Relaxed structures: amorphous Si95B5 oxynitride with 60% N

A learned potential made each cell by melting and quenching, and DFT then relaxed it at 0 K.

A cell of the glass, with its volume free (B2N36O23Si37), relaxed in r2SCAN+rVV10:
98
Lattice="10.4222 0 0 0 10.4222 0 0 0 10.4222" pbc="T T T"
N 6.925 1.07 0.055
N 9.355 6.821 0.076
Si 6.657 9.794 0.427
O 6.052 3.581 0.577
Si 1.461 4.038 0.782
N 5.228 6.257 0.852
N 4.127 1.637 0.988
Si 5.817 2.024 1.015
O 2.859 4.831 1.076
O 2.741 7.437 1.068
B 0.322 1.739 1.285
O 0.087 4.695 1.251
Si 3.78 10.364 1.299
Si 6.293 4.946 1.435
Si 9.429 5.859 1.502
N 10.325 8.863 1.55
N 1.507 2.547 1.586
Si 3.588 6.183 1.62
N 5.275 9.625 1.581
N 7.664 9.667 1.79
N 7.897 5.261 1.89
Si 9.257 9.989 2.229
N 9.95 1.12 2.349
Si 2.964 2.001 2.262
O 6.246 1.543 2.559
N 2.765 0.313 2.699
Si 6.358 10.321 2.736
N 10.014 6.472 3.009
O 8.471 3.043 3.139
N 5.938 4.494 3.067
Si 10.378 8.133 3.15
Si 7.618 4.386 3.415
N 3.652 5.997 3.355
N 3.586 2.944 3.514
O 1.447 8.425 3.724
Si 9.478 1.967 3.776
Si 4.433 4.43 3.817
N 9.273 9.273 3.777
Si 2.295 9.794 4.078
N 6.506 9.909 4.34
N 3.747 8.962 4.535
O 0.336 2.554 4.599
Si 9.758 5.771 4.576
Si 3.993 7.226 4.555
O 5.649 7.231 4.635
O 8.634 1.094 4.867
N 8.331 4.9 4.875
Si 8.166 9.936 4.865
Si 3.973 2.465 5.147
Si 5.075 9.824 5.281
N 1.431 0.169 5.431
O 4.629 0.995 5.437
O 4.711 3.935 5.374
N 9.676 7.222 5.461
N 0.678 5.374 5.617
Si 1.15 1.93 5.884
O 2.646 2.503 6.035
B 0.534 6.86 5.994
N 3.939 6.64 6.266
Si 5.609 7.206 6.288
N 8.182 9.179 6.319
Si 8.427 7.552 6.531
Si 7.815 4.799 6.591
N 7.066 6.425 6.699
N 1.411 7.76 6.658
N 5.432 8.914 6.745
N 7.021 3.358 6.828
Si 1.241 9.503 6.799
Si 0.469 4.608 7.18
N 0.482 2.801 7.314
Si 2.647 6.753 7.402
O 10.33 10.125 7.533
Si 7.463 2.068 7.67
O 2.553 9.756 7.716
N 7.242 0.41 7.812
N 9.226 5.138 7.752
O 1.783 5.42 7.829
Si 8.786 9.567 7.927
N 8.916 7.809 8.139
Si 5.865 9.85 8.083
O 4.705 0.498 8.514
O 8.582 2.288 8.806
Si 3.14 0.265 8.888
O 3.263 7.309 8.861
O 2.243 1.573 8.952
Si 0.836 2.377 9
Si 8.731 6.354 8.952
O 7.09 6.086 9.433
N 6.137 8.731 9.532
O 1.236 3.825 9.62
O 0.946 8.267 9.574
N 8.886 9.794 9.721
Si 8.645 1.113 9.969
Si 5.997 7.104 10.012
Si 2.482 8.17 10.044
N 3.07 9.733 10.303
N 10.276 1.655 10.352
Si 9.951 8.471 10.373

A cell of the glass, with its volume free (B2N36O23Si37), relaxed in r2SCAN+rVV10:
98
Lattice="10.4735 0 0 0 10.4735 0 0 0 10.4735" pbc="T T T"
N 4.827 1.901 0.046
N 7.118 6.073 0.049
O 0.667 7.962 0.424
O 9.87 1.774 0.75
O 2.474 3.388 0.736
Si 9.447 3.342 1.017
O 4.685 6.852 1.27
O 6.095 0.097 1.468
N 7.76 3.536 1.506
Si 6.281 6.662 1.486
Si 4.951 1.265 1.64
N 2.039 5.983 1.823
Si 9.844 0.681 1.945
Si 1.844 4.284 1.928
Si 1.109 7.448 1.873
O 0.882 0.107 2.035
N 8.828 9.736 2.017
O 6.862 8.075 2.072
N 0.207 3.755 2.182
N 2.554 8.436 2.188
Si 3.422 6.955 2.289
Si 7.103 9.656 2.348
B 9.509 8.609 2.451
N 3.507 0.87 2.6
N 5.283 2.619 2.728
N 6.458 5.489 2.721
Si 2.29 10.043 2.748
Si 6.63 3.695 2.769
N 10.219 7.601 2.847
N 9.153 1.688 3.214
O 2.715 3.7 3.182
Si 3.706 2.431 3.51
Si 10.374 2.853 3.658
O 3.791 6.484 3.792
N 7.015 10.33 3.932
O 5.066 8.632 4.335
O 1.805 9.75 4.289
Si 8.359 0.807 4.443
N 0.987 1.774 4.422
N 7.123 3.859 4.414
Si 6.828 5.524 4.358
O 9.89 4.029 4.653
Si 0.754 0.16 5.14
Si 4.394 7.283 5.072
N 9.557 10.277 5.135
N 3.552 2.442 5.232
Si 6.09 9.558 5.159
O 8.262 6.038 5.35
N 5.849 6.36 5.432
O 7.703 1.633 5.686
Si 1.949 2.065 5.794
Si 7.249 3.151 5.947
Si 9.434 4.858 5.932
N 7.298 8.634 6.02
Si 7.125 6.991 6.329
N 3.506 7.689 6.338
O 9.86 8.064 6.312
O 5.304 10.437 6.262
Si 8.853 9.317 6.355
N 1.557 0.575 6.628
Si 4.26 3.207 6.598
O 5.843 3.442 6.637
N 0.287 5.696 6.58
N 1.182 3.177 6.76
N 8.442 3.909 6.974
Si 1.669 4.747 7.012
N 3.431 4.699 6.972
Si 0.042 7.138 7.45
O 4.168 1.898 7.627
Si 4.73 0.346 7.737
O 7.302 6.471 7.833
N 8.637 10.18 7.768
Si 3.104 8.023 7.86
N 1.413 7.798 8.169
Si 1.985 0.281 8.319
N 3.431 9.77 8.31
Si 1.057 2.945 8.495
N 9.951 2.159 8.558
Si 8.622 3.245 8.592
Si 3.305 5.203 8.681
N 6.08 0.61 8.778
N 1.61 4.639 8.772
Si 9.65 0.528 8.926
O 3.661 6.773 8.894
N 9.504 7.424 8.889
Si 7.404 10.06 8.971
N 2.192 1.849 9.148
N 0.594 10.103 9.181
N 6.978 2.991 9.342
Si 7.83 7.117 9.251
Si 0.417 8.396 9.42
O 7.032 8.54 9.436
B 6.007 1.897 9.54
O 4.18 4.124 9.494
O 8.431 0.279 10.044
N 9.122 4.2 9.974
Si 3.412 2.75 10.056
Si 7.459 4.339 10.472

A cell of the glass, with its volume free (B2N36O23Si37), relaxed in r2SCAN+rVV10:
98
Lattice="10.6994 0 0 0 10.6994 0 0 0 10.6994" pbc="T T T"
O 6.017 6.413 0.007
Si 0.873 5.23 0.164
Si 9.188 7.405 0.188
Si 0.576 9.774 0.296
Si 6.392 3.159 0.649
O 8.831 0.792 0.663
Si 3.357 3.476 0.747
N 7.604 4.464 0.658
N 2.744 1.782 0.839
N 10.524 6.435 0.842
O 1.471 8.402 0.851
Si 3.217 8.415 0.899
N 2.016 4.527 1.333
Si 6.986 5.984 1.302
O 8.064 7.221 1.356
N 4.928 3.718 1.496
O 0.923 0.002 1.604
N 3.533 6.941 1.613
N 6.822 1.91 1.673
B 8.015 1.105 1.765
N 3.476 9.754 1.928
Si 2.441 0.518 2.008
Si 0.502 7.443 2.014
Si 2.614 5.686 2.435
O 10.125 8.414 2.644
B 4.367 6.794 2.779
N 6.518 5.643 2.915
N 8.02 0.689 3.14
Si 5.315 4.371 3.108
N 1.419 6.684 3.193
Si 6.418 1.499 3.325
N 5.137 7.842 3.342
Si 4.566 9.428 3.326
N 3.98 5.431 3.389
N 5.187 0.346 3.543
O 2.493 1.038 3.558
N 7.664 8.175 4.03
Si 6.518 7.042 4.114
Si 9.245 8.213 4.066
N 5.764 2.979 4.196
Si 3.794 0.611 4.529
Si 8.818 0.358 4.593
O 10.054 1.508 4.576
Si 0.933 6.861 4.847
O 10.031 6.989 4.83
N 3.64 9.647 4.836
N 9.854 9.646 4.844
Si 0.591 1.66 5.525
O 1.407 5.57 5.579
O 6.266 6.41 5.606
N 7.687 0.428 5.734
O 3.929 1.712 5.657
N 1.521 2.91 5.651
Si 4.955 2.974 5.804
N 1.494 8.259 5.775
Si 0.443 9.548 5.835
O 3.929 7.054 5.853
O 4.571 4.527 5.981
Si 3.256 8.489 6.018
Si 1.278 4.283 6.497
N 0.815 0.296 6.624
Si 5.045 5.969 6.656
Si 7.561 0.783 7.294
O 7.413 2.452 7.31
O 10.506 4.291 7.267
O 3.59 9.04 7.535
N 4.938 2.734 7.659
N 2.441 4.426 7.687
N 6.046 0.185 7.992
N 6.361 5.255 8.032
Si 0.963 0.89 8.271
Si 3.324 3.139 8.282
Si 6.693 3.585 8.303
N 4.096 6.464 8.269
O 10.369 1.897 8.448
N 2.374 1.775 8.532
N 8.429 10.461 8.541
Si 10.071 3.488 8.578
Si 4.351 8.082 8.639
N 6.12 8.087 8.552
Si 6.821 9.621 8.829
Si 5.379 1.438 8.858
O 8.449 3.836 8.868
Si 3.006 5.406 8.958
Si 6.709 6.522 9.177
N 8.486 6.467 9.603
N 6.281 2.63 9.737
N 1.333 10.6 9.695
O 4.312 0.654 9.811
N 3.538 3.939 9.81
O 1.808 6.088 9.813
Si 2.738 0.988 9.999
N 10.419 4.24 10.093
O 3.733 8.56 10.084
Si 8.765 4.828 10.181
Si 8.579 10.31 10.269
O 7.074 9.663 10.479
N 9.757 9.065 10.645
